Relaxed crystal structures

Ta2N3F (C2/m), relaxed in r2SCAN:
{"group": "C2/m", "cell": {"a": 13.005, "b": 3.882, "c": 6.852, "beta": 108.21}, "sites": [["Ta", "4i", 0.2038, 0, 0.3095], ["Ta", "4i", 0.0995, 0, 0.6802], ["F", "4i", 0.1172, 0, 0.0115], ["N", "4i", 0.2656, 0, 0.636], ["N", "4i", 0.0571, 0, 0.3738], ["N", "4i", 0.3494, 0, 0.2572]]}

Ta5N8F (C2/m), relaxed in r2SCAN:
{"group": "C2/m", "cell": {"a": 10.264, "b": 3.882, "c": 18.923, "beta": 101.01}, "sites": [["Ta", "4i", 0.8776, 0, 0.0323], ["Ta", "4i", 0.2451, 0, 0.1396], ["Ta", "4i", 0.9521, 0, 0.2407], ["Ta", "4i", 0.2448, 0, 0.3137], ["Ta", "4i", 0.9424, 0, 0.4071], ["N", "4i", 0.0698, 0, 0.0658], ["N", "4i", 0.3224, 0, 0.0414], ["N", "4i", 0.8118, 0, 0.139], ["N", "4i", 0.1212, 0, 0.2111], ["N", "4i", 0.3916, 0, 0.2361], ["N", "4i", 0.0728, 0, 0.344], ["N", "4i", 0.8009, 0, 0.3147], ["N", "4i", 0.3902, 0, 0.4062], ["F", "4i", 0.1105, 0, 0.4895]]}

Ta5(NH2)N8 (C2/m), relaxed in r2SCAN:
{"group": "C2/m", "cell": {"a": 10.295, "b": 3.876, "c": 19.067, "beta": 100.47}, "sites": [["Ta", "4i", 0.8776, 0, 0.0324], ["Ta", "4i", 0.2427, 0, 0.1377], ["Ta", "4i", 0.9479, 0, 0.2396], ["Ta", "4i", 0.2363, 0, 0.3089], ["Ta", "4i", 0.9314, 0, 0.4061], ["N", "4i", 0.0687, 0, 0.0651], ["N", "4i", 0.3214, 0, 0.0408], ["N", "4i", 0.809, 0, 0.1374], ["N", "4i", 0.1168, 0, 0.209], ["N", "4i", 0.3864, 0, 0.2337], ["N", "4i", 0.0658, 0, 0.3402], ["N", "4i", 0.7944, 0, 0.3122], ["N", "4i", 0.3796, 0, 0.4056], ["N", "4i", 0.1195, 0, 0.4862], ["H", "8j", 0.1692, 0.2063, 0.4718]]}

Ta2N3Cl (C2/m), relaxed in r2SCAN:
{"group": "C2/m", "cell": {"a": 13.085, "b": 3.899, "c": 7.729, "beta": 104.32}, "sites": [["Ta", "4i", 0.2137, 0, 0.3317], ["Ta", "4i", 0.0934, 0, 0.649], ["Cl", "4i", 0.1275, 0, 0.0183], ["N", "4i", 0.2599, 0, 0.6169], ["N", "4i", 0.0606, 0, 0.3869], ["N", "4i", 0.3607, 0, 0.2981]]}

Ta2N3F (Amm2), relaxed in r2SCAN:
{"group": "Amm2", "cell": {"a": 3.891, "b": 24.168, "c": 10.19}, "sites": [["Ta", "2a", 0, 0, 0.196], ["Ta", "2b", 0.5, 0, 0.6822], ["Ta", "4d", 0, 0.0795, 0.8716], ["Ta", "4d", 0, 0.1334, 0.1447], ["Ta", "4d", 0, 0.2119, 0.8167], ["Ta", "4e", 0.5, 0.0787, 0.3597], ["Ta", "4e", 0.5, 0.1335, 0.6585], ["N", "2a", 0, 0, 0.7605], ["N", "2b", 0.5, 0, 0.2655], ["N", "4d", 0, 0.0562, 0.053], ["N", "4d", 0, 0.0728, 0.3163], ["N", "4d", 0, 0.1368, 0.6979], ["N", "4d", 0, 0.156, 0.96], ["N", "4e", 0.5, 0.0589, 0.55], ["N", "4e", 0.5, 0.0771, 0.8132], ["N", "4e", 0.5, 0.1325, 0.2047], ["N", "4e", 0.5, 0.2066, 0.7608], ["F", "4d", 0, 0.2151, 0.2002], ["F", "4d", 0, 0.2661, 0.9504], ["F", "4e", 0.5, 0.1562, 0.4665]]}

Ta2N3Cl (Fmmm), relaxed in r2SCAN:
{"group": "Fmmm", "cell": {"a": 13.072, "b": 4.042, "c": 14.505}, "sites": [["Ta", "16n", 0.1423, 0, 0.1735], ["N", "16n", 0.3306, 0, 0.1862], ["N", "8i", 0, 0, 0.1685], ["Cl", "8g", 0.1513, 0, 0]]}

Ta2N3F (C2/m), relaxed in r2SCAN:
{"group": "C2/m", "cell": {"a": 10.28, "b": 3.903, "c": 9.065, "beta": 114.11}, "sites": [["Ta", "4i", 0.1659, 0, 0.087], ["Ta", "4i", 0.9048, 0, 0.2901], ["N", "4i", 0.0072, 0, 0.1515], ["N", "4i", 0.7198, 0, 0.0846], ["N", "4i", 0.3524, 0, 0.2889], ["F", "4i", 0.1074, 0, 0.4801]]}

Ta2N3F (P21), relaxed in r2SCAN:
{"group": "P2_1", "cell": {"a": 5.083, "b": 5.061, "c": 5.262, "beta": 101}, "sites": [["Ta", "2a", 0.3176, 0.046, 0.9243], ["Ta", "2a", 0.7105, 0.955, 0.5178], ["F", "2a", 0.0446, 0.2929, 0.1105], ["N", "2a", 0.936, 0.6842, 0.3883], ["N", "2a", 0.424, 0.7605, 0.2231], ["N", "2a", 0.535, 0.2478, 0.2646]]}

Ta2N3F (P-1), relaxed in r2SCAN:
{"group": "P-1", "cell": {"a": 5.326, "b": 5.221, "c": 5.194, "alpha": 86.92, "beta": 106.36, "gamma": 99.07}, "sites": [["Ta", "2i", 0.2975, -0.0064, 0.1817], ["Ta", "2i", 0.3073, 0.4341, 0.7086], ["F", "2i", 0.0305, 0.3741, 0.3339], ["N", "2i", 0.0629, 0.151, 0.8207], ["N", "2i", 0.5001, 0.7545, 0.5061], ["N", "2i", 0.4262, 0.7293, 0.9919]]}
